Relaxed structures from a DFT study of a Ga dangling bond (backed by two As and one O) near the interface of Al2O3 on Ga-terminated GaAs(001)

They can include metastable forms and reference structures, such as a clean host or a free molecule. Learned potentials proposed many of the starting structures, and made any amorphous part.

A reaction's end (Al56As48Ga56H4NO95, net moment 1 μB), relaxed in r2SCAN:
260
Lattice="11.3358 0 0 0 11.3358 0 -0.0466 0.1965 31.2178" pbc="T T T"
Ga 8.054 2.512 0.09
O 1.663 3.961 0.197
Ga 8.655 8.703 0.16
Ga 5.832 5.468 0.337
Ga 2.559 8.862 0.252
H 9.457 3.155 0.45
Ga 5.211 0.435 0.485
Ga 0.179 11.273 0.476
Ga 2.851 2.882 0.99
As 1.294 7.187 1.493
As 7.056 7.28 1.501
As 10.039 4.632 1.692
As 9.874 10.049 1.767
As 4.069 10.068 1.754
As 6.911 1.434 1.868
As 4.348 4.447 1.94
As 1.376 1.363 2.07
Ga 8.452 5.881 3.041
Ga 5.61 8.627 3.023
Ga 11.282 3.021 3.132
Ga 2.718 5.868 3.066
Ga 11.3 8.546 3.083
Ga 8.433 0.063 3.202
Ga 5.697 2.989 3.316
Ga 2.828 0.029 3.405
As 9.832 1.583 4.53
As 1.387 4.403 4.544
As 4.178 7.247 4.493
As 7.129 4.451 4.58
As 9.867 7.207 4.551
As 1.324 9.933 4.626
As 7.004 9.981 4.562
As 4.248 1.545 4.673
Ga 11.258 0.124 5.939
Ga 5.603 5.816 5.924
Ga 5.65 0.097 6.028
Ga 2.779 2.974 6.004
Ga 8.47 2.977 5.998
Ga 11.282 5.786 5.966
Ga 2.789 8.586 6.012
Ga 8.452 8.602 5.983
As 1.348 1.52 7.375
As 7.058 1.548 7.405
As 4.218 4.396 7.377
As 9.884 4.368 7.403
As 1.363 7.182 7.408
As 7.015 7.192 7.388
As 4.199 10.022 7.406
As 9.864 10.046 7.375
Ga 2.77 0.101 8.804
Ga 8.471 0.119 8.799
Ga 11.273 2.928 8.804
Ga 5.611 2.957 8.8
Ga 2.797 5.784 8.805
Ga 8.434 5.764 8.8
Ga 5.613 8.611 8.816
Ga 11.284 8.63 8.802
As 4.199 1.517 10.197
As 9.869 1.507 10.238
As 1.373 4.349 10.168
As 7.026 4.351 10.238
As 4.186 7.212 10.234
As 9.845 7.203 10.19
As 1.367 10.024 10.249
As 7.052 10.038 10.189
Ga 5.637 0.097 11.602
Ga 2.753 2.924 11.58
Ga 8.411 2.882 11.649
Ga 5.612 5.803 11.633
Ga 11.298 5.78 11.553
Ga 8.437 8.619 11.62
Ga 11.292 0.11 11.671
Ga 2.779 8.606 11.697
As 9.902 4.329 12.929
As 4.149 4.353 12.954
As 1.382 1.546 13.061
As 6.994 1.465 13.106
As 1.327 7.135 13.053
As 6.989 7.266 13.051
As 4.261 10.047 13.052
As 9.877 9.986 13.057
Ga 8.488 5.77 14.239
Ga 2.885 0.171 14.437
Ga 5.486 2.951 14.399
Ga 11.276 2.991 14.441
Ga 2.772 5.702 14.441
Ga 11.306 8.593 14.497
Ga 8.43 11.319 14.499
Ga 5.546 8.613 14.602
As 6.993 4.445 15.562
As 9.869 1.495 15.795
As 9.834 7.047 15.814
As 1.583 9.97 15.768
As 4.001 7.185 15.888
As 4.12 1.649 15.985
As 1.359 4.314 15.951
As 7.087 9.953 16.087
Ga 8.216 2.894 16.874
Ga 0.216 0.187 16.958
Ga 5.616 5.807 17.03
Ga 5.808 0.393 17.211
Ga 0.157 5.974 17.307
Ga 8.205 8.012 17.334
Ga 2.375 2.712 17.591
Ga 2.644 8.571 17.665
O 6.986 1.779 17.867
O 6.663 7.146 17.934
O 0.902 7.673 17.884
H 5.029 4.734 18.018
O 1.284 1.228 18.173
O 8.693 3.7 18.439
O 11.157 10.398 18.409
O 4.31 8.385 18.624
O 4.777 11.22 18.672
O 9.427 7.986 18.846
Al 11.101 8.69 18.794
O 11.243 5.085 18.91
O 2.818 3.879 18.982
O 2.31 9.968 19.2
Al 7.535 2.424 19.482
Al 5.813 7.607 19.52
Al 1.112 11.278 19.537
Al 10.02 3.868 19.656
Al 4.012 9.739 19.769
Al 5.201 0.778 20.091
O 6.38 3.768 20.065
Al 4.383 4.038 20.059
Al 1.378 4.742 20.1
O 4.914 6.049 20.193
O 6.913 0.743 20.294
O 9.127 2.294 20.283
O 0.334 3.158 20.314
O 1.876 6.588 20.26
O 7.336 6.896 20.384
O 6.066 9.293 20.412
Al 8.879 7.665 20.564
O -0.023 8.582 20.57
O 4.344 2.222 20.67
O 9.041 4.898 20.846
Al 7.227 5.186 20.793
O 10.893 11.267 20.755
O 1.851 0.874 20.976
Al 3.462 6.683 21.017
O 3.826 8.434 21.143
O 8.729 9.346 21.088
Al 7.326 10.483 21.174
O 4.273 11.005 21.166
Al 9.731 1.113 21.33
O 3.082 4.647 21.251
Al 0.572 7.058 21.391
Al 0.891 2.199 21.635
O 0.311 5.273 21.637
Al 10.393 9.785 21.566
Al 3.38 1.179 21.802
O 9.887 7.114 22.034
O 8.563 0.221 22.197
Al 5.014 9.263 22.226
Al 9.992 5.239 22.379
O 6.749 5.198 22.509
O 10.763 1.841 22.592
O 2.159 2.731 22.783
O 6.462 10.314 22.813
O 3.538 6.538 22.893
Al 2.973 4.479 23.008
O 1.049 7.661 23.002
O 6.025 7.855 23.015
O 6.669 2.108 23.232
O 9.016 3.841 23.299
Al 5.379 6.17 23.313
O 10.74 9.656 23.297
O 3.978 0.848 23.441
Al 7.225 3.789 23.494
O 4.618 4.355 23.605
O 3.72 9.393 23.581
Al 7.647 0.319 23.723
Al 10.645 7.59 23.807
Al 2.644 7.905 23.779
Al 9.835 2.439 23.98
O 10.634 5.797 24.014
Al 7.123 8.833 24.075
O 1.479 0.662 24.231
Al 5.335 1.615 24.248
Al 0.376 10.639 24.429
Al 3.07 10.881 24.429
O 2.023 4.427 24.532
O 8.232 10.162 24.542
Al 1.533 2.555 24.565
O 8.754 7.779 24.667
O 8.759 1.358 24.793
O 11.153 3.063 24.945
O 1.754 9.663 24.991
O 6.801 4.221 25.136
O 5.263 6.274 25.069
O 6.405 0.476 25.168
Al 4.991 4.44 25.397
Al 10.858 4.785 25.398
O 4.692 2.631 25.512
O 2.324 7.164 25.456
Al 9.466 9.35 25.473
O 11.005 8.133 25.554
O 6.092 8.933 25.608
O 10.606 10.735 25.777
O 3.969 11.374 25.912
Al 2.238 5.44 25.996
Al 1.317 8.437 26.207
O 2.035 2.282 26.311
O 9.376 5.124 26.321
Al 5.831 7.315 26.334
Al 7.791 1.115 26.374
Al 5.623 10.506 26.351
Al 8.941 7.07 26.494
Al 3.703 1.705 26.577
Al 7.588 4.539 26.703
O 3.738 4.839 26.651
O 0.627 5.205 26.727
O 7.314 6.484 26.81
O 7.916 2.757 26.969
O 8.87 8.893 27.075
Al 10.527 11.068 27.489
O 6.694 11.418 27.548
O 4.597 7.206 27.591
O 9.096 0.686 27.715
Al 0.846 2.315 27.673
O 6.033 4.493 27.8
O 2.034 8.98 27.753
O 4.76 9.812 27.813
O 10.646 3.151 27.94
O 0.681 0.557 27.956
O 9.905 6.892 28.007
Al 10.346 5.136 28.112
O 4.316 1.614 28.206
Al 4.504 5.511 28.269
Al 8.987 2.557 28.378
Al 3.698 8.498 28.376
O 10.968 9.715 28.514
O 8.607 4.454 28.726
Al 9.624 8.54 28.752
Al 4.686 11.236 28.795
Al 1.369 10.325 28.927
O 1.855 2.862 29.016
O 3.034 5.395 29.151
Al 7.56 11.371 29.171
Al 6.944 4.804 29.294
O 2.924 11.292 29.297
Al 3.087 1.728 29.506
H 11.177 1.19 29.586
O 0.072 5.339 29.589
O 7.977 1.759 29.675
O 5.698 6.005 29.741
O 8.368 9.801 29.691
Al 1.693 4.564 29.761
O 3.482 8.55 30.059
O 5.894 11.331 30.072
N 10.781 1.402 30.491
O 9.798 7.75 30.471
H 11.166 2.308 30.746
O 1.115 10.155 30.731
O 6.919 4.189 30.941
O 3.89 1.948 31.037
Ga 10.905 6.329 31.131

A reaction's end (Al56As48Ga56H4NO95, net moment 1 μB), relaxed in r2SCAN:
260
Lattice="11.3358 0 0 0 11.3358 0 -0.0466 0.1965 31.2178" pbc="T T T"
Ga 8.649 8.707 0.147
Ga 8.093 2.696 0.234
H 11.061 3.253 0.18
O 1.83 4.079 0.207
Ga 2.614 8.738 0.225
Ga 5.797 5.522 0.316
Ga 0.255 11.111 0.442
Ga 5.248 0.426 0.485
Ga 2.914 2.89 0.989
As 10.053 3.982 1.068
As 1.257 7.109 1.489
As 7.065 7.281 1.485
As 4.094 10.018 1.72
As 9.895 10.005 1.772
As 6.94 1.422 1.879
As 1.411 1.307 1.964
As 4.396 4.44 1.97
Ga 11.222 2.878 3.044
Ga 8.459 5.78 2.987
Ga 5.61 8.589 3.022
Ga 2.693 5.803 3.057
Ga 11.3 8.492 3.089
Ga 8.445 0.019 3.205
Ga 2.832 11.317 3.348
Ga 5.715 2.957 3.352
As 9.822 1.528 4.543
As 1.309 4.325 4.467
As 9.853 7.137 4.519
As 4.157 7.204 4.478
As 4.224 1.501 4.648
As 7.127 4.425 4.612
As 1.328 9.907 4.601
As 6.998 9.941 4.553
Ga 11.259 0.074 5.939
Ga 11.267 5.734 5.941
Ga 5.571 5.78 5.929
Ga 5.636 0.064 6.015
Ga 2.73 2.929 5.959
Ga 8.463 2.945 6.009
Ga 8.443 8.546 5.961
Ga 2.784 8.557 5.996
As 1.335 1.483 7.371
As 7.044 1.511 7.397
As 9.882 4.335 7.406
As 4.17 4.351 7.354
As 1.351 7.143 7.38
As 7 7.156 7.378
As 4.191 9.989 7.398
As 9.851 9.998 7.361
Ga 2.764 0.071 8.798
Ga 8.462 0.082 8.788
Ga 5.586 2.927 8.781
Ga 11.267 2.897 8.806
Ga 8.424 5.735 8.794
Ga 2.777 5.753 8.794
Ga 5.607 8.583 8.81
Ga 11.276 8.59 8.788
As 4.188 1.492 10.193
As 9.856 1.477 10.231
As 1.361 4.325 10.17
As 7.007 4.324 10.223
As 4.174 7.184 10.222
As 9.834 7.177 10.186
As 1.356 9.993 10.237
As 7.043 10.012 10.186
Ga 5.632 0.077 11.599
Ga 2.748 2.906 11.579
Ga 8.399 2.861 11.638
Ga 5.604 5.783 11.626
Ga 11.287 5.76 11.555
Ga 8.431 8.598 11.618
Ga 11.285 0.086 11.665
Ga 2.771 8.584 11.69
As 9.887 4.311 12.926
As 4.142 4.338 12.953
As 6.979 7.25 13.048
As 4.252 10.03 13.048
As 1.374 1.529 13.057
As 6.986 1.451 13.104
As 1.32 7.12 13.052
As 9.87 9.969 13.056
Ga 8.481 5.759 14.241
Ga 2.882 0.16 14.435
Ga 5.482 2.942 14.399
Ga 11.269 2.98 14.437
Ga 2.769 5.693 14.443
Ga 11.302 8.584 14.499
Ga 8.425 11.309 14.498
Ga 5.539 8.602 14.602
As 6.985 4.439 15.567
As 9.865 1.487 15.794
As 9.827 7.042 15.817
As 1.578 9.967 15.771
As 3.993 7.179 15.894
As 4.114 1.645 15.984
As 1.349 4.312 15.95
As 7.079 9.951 16.088
Ga 8.219 2.895 16.875
Ga 0.218 0.192 16.963
Ga 5.615 5.809 17.038
Ga 5.808 0.4 17.215
Ga 0.157 5.983 17.311
Ga 8.204 8.017 17.339
Ga 2.372 2.722 17.594
Ga 2.641 8.582 17.673
O 6.988 1.785 17.871
O 6.661 7.151 17.939
O 0.897 7.684 17.891
H 5.031 4.739 18.033
O 1.281 1.239 18.177
O 8.701 3.706 18.436
O 11.158 10.411 18.416
O 4.312 8.402 18.627
O 4.778 11.238 18.68
Al 11.101 8.705 18.805
O 11.248 5.096 18.914
O 9.426 8.005 18.852
O 2.82 3.892 18.982
O 2.312 9.985 19.205
Al 7.538 2.439 19.485
Al 5.816 7.626 19.525
Al 1.111 11.293 19.545
Al 10.024 3.882 19.66
Al 4.017 9.759 19.771
Al 5.205 0.797 20.098
O 6.386 3.785 20.064
Al 4.381 4.055 20.061
Al 1.379 4.762 20.11
O 4.914 6.069 20.203
O 6.917 0.762 20.301
O 9.128 2.314 20.292
O 0.337 3.176 20.326
O 1.874 6.613 20.267
O 7.338 6.917 20.388
O 6.072 9.316 20.411
Al 8.88 7.691 20.572
O -0.02 8.608 20.582
O 4.347 2.24 20.679
O 9.047 4.921 20.843
Al 7.234 5.205 20.787
O 10.896 11.286 20.759
O 1.854 0.891 20.985
Al 3.46 6.708 21.02
O 3.83 8.457 21.146
O 8.735 9.369 21.104
O 3.074 4.664 21.249
Al 7.33 10.504 21.181
O 4.279 11.022 21.175
Al 9.737 1.133 21.336
Al 0.571 7.082 21.404
Al 0.896 2.217 21.647
O 0.314 5.296 21.645
Al 10.402 9.81 21.587
Al 3.382 1.195 21.812
O 9.889 7.14 22.037
O 8.568 0.245 22.205
Al 5.009 9.292 22.235
Al 9.993 5.268 22.381
O 6.758 5.215 22.504
O 10.768 1.855 22.599
O 2.164 2.748 22.796
O 6.467 10.337 22.821
O 3.539 6.56 22.893
Al 2.97 4.499 23.007
O 1.048 7.688 23.014
O 6.032 7.883 23.009
O 6.671 2.115 23.232
O 9.022 3.86 23.293
Al 5.388 6.195 23.294
O 10.752 9.696 23.321
O 3.976 0.857 23.45
Al 7.232 3.798 23.48
O 4.622 4.373 23.585
O 3.711 9.412 23.595
Al 7.656 0.346 23.732
Al 10.643 7.631 23.825
Al 2.644 7.92 23.789
Al 9.842 2.462 23.983
O 10.631 5.832 24.016
Al 7.136 8.863 24.066
O 1.479 0.695 24.27
Al 5.337 1.622 24.251
O 2.021 4.461 24.533
Al 0.365 10.676 24.487
Al 3.063 10.901 24.453
Al 1.541 2.583 24.587
O 8.241 10.192 24.552
O 8.77 7.813 24.668
O 8.759 1.396 24.808
O 11.16 3.088 24.941
O 5.296 6.289 25.047
O 1.751 9.699 25.033
O 6.813 4.22 25.126
O 6.416 0.497 25.183
Al 5.003 4.456 25.367
Al 10.876 4.807 25.383
O 4.697 2.649 25.503
O 2.326 7.188 25.467
Al 9.464 9.391 25.512
O 11.009 8.169 25.576
O 6.106 8.959 25.6
O 10.581 10.781 25.83
O 3.98 11.399 25.925
Al 2.251 5.462 26.004
Al 1.327 8.462 26.239
O 2.052 2.352 26.338
O 9.395 5.126 26.319
Al 5.858 7.334 26.31
Al 7.791 1.148 26.385
Al 5.632 10.525 26.353
Al 8.964 7.089 26.488
Al 3.708 1.737 26.583
O 3.769 4.864 26.619
Al 7.599 4.566 26.682
O 0.63 5.234 26.724
O 7.337 6.492 26.789
O 7.92 2.785 26.999
O 8.845 8.89 27.091
O 4.631 7.225 27.562
Al 10.564 11.136 27.567
O 6.674 11.479 27.578
Al 0.876 2.28 27.723
O 9.068 0.699 27.763
O 6.066 4.514 27.794
O 2.082 8.977 27.781
O 4.8 9.828 27.826
O 0.813 0.513 27.853
O 10.68 3.144 27.955
O 9.945 6.909 27.989
Al 10.412 5.164 28.075
O 4.325 1.649 28.21
Al 4.537 5.532 28.232
Al 9.008 2.63 28.387
Al 3.749 8.504 28.387
O 10.998 9.713 28.493
O 8.648 4.491 28.75
Al 9.65 8.555 28.739
Al 4.771 11.281 28.775
Al 1.405 10.343 28.911
O 1.85 2.829 29.095
O 3.053 5.397 29.072
Al 7.634 11.433 29.174
Al 6.97 4.85 29.285
O 2.996 11.278 29.332
Al 3.122 1.711 29.531
O 0.137 5.356 29.546
O 5.707 6.036 29.717
O 8.412 9.852 29.702
O 8.167 1.837 29.815
Al 1.748 4.58 29.752
O 3.598 8.435 30.079
O 5.97 11.405 30.068
N 10.831 0.986 30.254
H 11.201 1.93 30.325
H 9.838 1.087 30.427
O 9.777 7.738 30.452
O 1.201 10.022 30.703
O 6.897 4.232 30.931
O 3.949 1.953 31.047
Ga 10.866 6.296 31.083

A reaction's end (Al56As48Ga56H4NO95, net moment 1 μB), relaxed in r2SCAN:
260
Lattice="11.3358 0 0 0 11.3358 0 -0.0466 0.1965 31.2178" pbc="T T T"
Ga 8.638 8.72 0.124
O 1.556 3.759 0.159
Ga 8.107 2.805 0.318
Ga 5.787 5.547 0.321
Ga 2.565 8.791 0.27
Ga 5.24 0.456 0.49
Ga 0.337 11.167 0.671
Ga 2.856 2.848 1.005
As 9.84 4.284 1.392
As 1.246 7.11 1.48
As 7.088 7.271 1.502
As 4.113 10.029 1.725
As 9.868 10.022 1.775
As 6.937 1.439 1.88
As 4.335 4.447 1.92
As 1.47 1.312 2.179
Ga 8.47 5.717 2.924
Ga 5.616 8.573 3.025
Ga 11.191 2.928 3.065
Ga 2.708 5.85 3.08
Ga 11.304 8.487 3.085
Ga 8.444 0.049 3.238
Ga 5.675 2.968 3.323
Ga 2.906 11.258 3.45
As 1.339 4.334 4.476
As 9.852 7.092 4.473
As 4.184 7.205 4.511
As 9.845 1.52 4.582
As 7.131 4.409 4.574
As 1.334 9.865 4.636
As 7.003 9.938 4.552
As 4.262 1.501 4.691
Ga 11.281 5.723 5.937
Ga 5.606 5.771 5.928
Ga 8.449 8.513 5.935
Ga 11.266 0.047 5.96
Ga 5.67 0.054 6.047
Ga 2.74 2.931 5.975
Ga 8.458 2.929 6.005
Ga 2.789 8.523 6.033
As 1.343 1.471 7.378
As 7.064 1.503 7.426
As 4.202 4.341 7.357
As 9.879 4.328 7.398
As 1.35 7.118 7.405
As 7.017 7.144 7.387
As 4.197 9.98 7.408
As 9.86 9.954 7.358
Ga 2.772 0.063 8.809
Ga 5.591 2.909 8.798
Ga 11.268 2.888 8.799
Ga 2.793 5.73 8.797
Ga 8.438 5.725 8.805
Ga 5.618 8.572 8.813
Ga 11.274 8.562 8.806
Ga 8.479 11.387 8.788
As 4.193 1.477 10.214
As 9.866 1.458 10.229
As 1.367 4.307 10.174
As 7.015 4.312 10.23
As 4.182 7.171 10.224
As 9.84 7.157 10.216
As 1.361 9.979 10.241
As 7.052 9.996 10.196
Ga 8.405 2.842 11.635
Ga 2.746 2.889 11.587
Ga 11.297 5.738 11.564
Ga 5.61 5.77 11.628
Ga 8.432 8.581 11.63
Ga 5.638 11.395 11.607
Ga 11.293 0.073 11.665
Ga 2.777 8.571 11.689
As 9.891 4.291 12.932
As 4.143 4.327 12.956
As 6.991 1.437 13.108
As 1.375 1.514 13.067
As 1.327 7.107 13.056
As 6.979 7.235 13.06
As 4.256 10.012 13.057
As 9.874 9.959 13.059
Ga 8.483 5.742 14.241
Ga 2.888 0.148 14.436
Ga 5.484 2.928 14.396
Ga 11.267 2.962 14.441
Ga 2.77 5.678 14.444
Ga 11.307 8.573 14.495
Ga 8.428 11.295 14.498
Ga 5.54 8.585 14.61
As 6.985 4.424 15.57
As 9.862 1.474 15.801
As 9.827 7.033 15.813
As 1.58 9.957 15.774
As 3.997 7.156 15.905
As 4.115 1.637 15.987
As 1.345 4.301 15.95
As 7.08 9.94 16.091
Ga 8.215 2.881 16.878
Ga 0.218 0.183 16.959
Ga 5.619 5.787 17.047
Ga 5.808 0.39 17.211
Ga 0.153 5.974 17.302
Ga 8.204 8.009 17.333
Ga 2.371 2.716 17.588
Ga 2.65 8.561 17.656
O 6.98 1.779 17.884
O 6.666 7.135 17.944
O 0.901 7.672 17.888
H 5.037 4.714 18.052
O 1.28 1.234 18.176
O 8.696 3.698 18.44
O 11.156 10.407 18.418
O 4.317 8.398 18.633
O 4.782 11.22 18.68
O 9.43 8 18.849
Al 11.105 8.699 18.79
O 11.243 5.096 18.913
O 2.809 3.889 18.986
O 2.307 9.978 19.207
Al 7.538 2.442 19.489
Al 5.821 7.625 19.521
Al 1.114 11.29 19.535
Al 10.02 3.884 19.659
Al 4.004 9.754 19.769
Al 4.39 4.053 20.043
Al 5.21 0.787 20.088
O 6.389 3.786 20.077
Al 1.381 4.756 20.092
O 4.932 6.071 20.198
O 6.919 0.758 20.311
O 9.124 2.32 20.305
O 0.331 3.176 20.324
O 1.888 6.602 20.255
O 7.342 6.924 20.395
O 6.072 9.309 20.435
Al 8.883 7.694 20.565
O -0.015 8.604 20.57
O 4.352 2.235 20.662
O 9.043 4.924 20.848
Al 7.227 5.213 20.795
O 10.898 11.293 20.762
O 1.857 0.887 20.98
Al 3.473 6.697 21.013
O 8.739 9.376 21.096
O 3.102 4.669 21.248
O 3.822 8.451 21.152
Al 7.333 10.507 21.188
O 4.28 11.02 21.174
Al 9.736 1.136 21.34
Al 0.587 7.082 21.383
Al 0.897 2.212 21.635
O 0.319 5.301 21.636
Al 10.406 9.808 21.566
Al 3.389 1.195 21.797
O 9.891 7.147 22.036
O 8.569 0.253 22.218
Al 5.022 9.288 22.218
Al 9.999 5.274 22.371
O 6.757 5.227 22.517
O 10.771 1.86 22.605
O 2.168 2.757 22.777
O 6.47 10.34 22.829
O 3.546 6.556 22.895
Al 2.988 4.501 23.001
O 1.058 7.698 22.992
O 6.031 7.883 23.027
O 6.682 2.136 23.244
O 9.028 3.874 23.311
Al 5.388 6.198 23.319
O 10.741 9.692 23.305
O 3.988 0.878 23.443
Al 7.235 3.821 23.5
O 4.628 4.381 23.616
O 3.729 9.42 23.584
Al 7.652 0.362 23.737
Al 10.656 7.633 23.796
Al 2.656 7.931 23.761
Al 9.84 2.465 23.984
O 10.644 5.84 24.007
Al 7.127 8.877 24.073
O 1.489 0.696 24.221
Al 5.337 1.655 24.249
Al 0.382 10.681 24.433
Al 3.082 10.909 24.428
O 2.029 4.451 24.524
Al 1.541 2.579 24.551
O 8.235 10.209 24.559
O 8.766 7.825 24.665
O 8.755 1.411 24.828
O 11.162 3.087 24.948
O 1.761 9.709 24.993
O 6.808 4.248 25.144
O 5.269 6.301 25.078
O 6.409 0.518 25.186
Al 4.992 4.474 25.411
Al 10.857 4.811 25.371
O 2.322 7.198 25.443
O 4.691 2.666 25.513
O 11.018 8.189 25.543
Al 9.485 9.401 25.466
O 6.101 8.97 25.612
O 10.616 10.8 25.792
O 3.977 11.4 25.92
Al 2.238 5.475 25.974
Al 1.331 8.48 26.2
O 2.034 2.288 26.3
O 9.382 5.147 26.305
Al 5.831 7.352 26.338
Al 7.774 1.171 26.394
Al 5.636 10.54 26.351
Al 8.957 7.122 26.471
Al 3.708 1.734 26.576
Al 7.59 4.602 26.7
O 3.723 4.877 26.664
O 0.625 5.228 26.707
O 7.332 6.538 26.806
O 7.882 2.804 27.02
O 8.888 8.951 27.072
Al 10.511 11.097 27.514
O 6.669 0.173 27.587
O 4.579 7.242 27.581
Al 0.85 2.347 27.653
O 2.066 9.034 27.732
O 9.063 0.717 27.777
O 6.037 4.566 27.792
O 4.818 9.85 27.834
O 0.632 0.618 28.04
O 10.652 3.18 27.951
O 9.96 6.943 27.951
Al 10.411 5.2 28.06
O 4.363 1.694 28.191
Al 4.5 5.552 28.283
Al 8.98 2.696 28.393
Al 3.725 8.56 28.372
O 11.006 9.741 28.511
O 8.616 4.545 28.716
Al 9.653 8.575 28.732
Al 4.806 11.327 28.755
Al 1.416 10.354 28.925
O 1.868 2.856 28.99
O 2.985 11.327 29.234
Al 7.656 11.478 29.193
Al 6.951 4.913 29.279
O 3.105 5.324 29.256
Al 3.135 1.759 29.485
O 0.121 5.356 29.531
H 0.023 1.275 29.71
O 5.711 6.107 29.722
O 8.421 9.905 29.687
Al 1.701 4.54 29.779
O 8.307 1.866 29.877
O 3.458 8.524 30.044
O 5.985 11.47 30.064
O 9.75 7.773 30.405
H 9.994 1.54 30.567
N 11.013 1.473 30.648
O 1.18 10.191 30.733
H 0.07 2.378 30.942
O 6.863 4.239 30.896
O 3.902 1.947 31.036
Ga 10.797 6.284 31.085
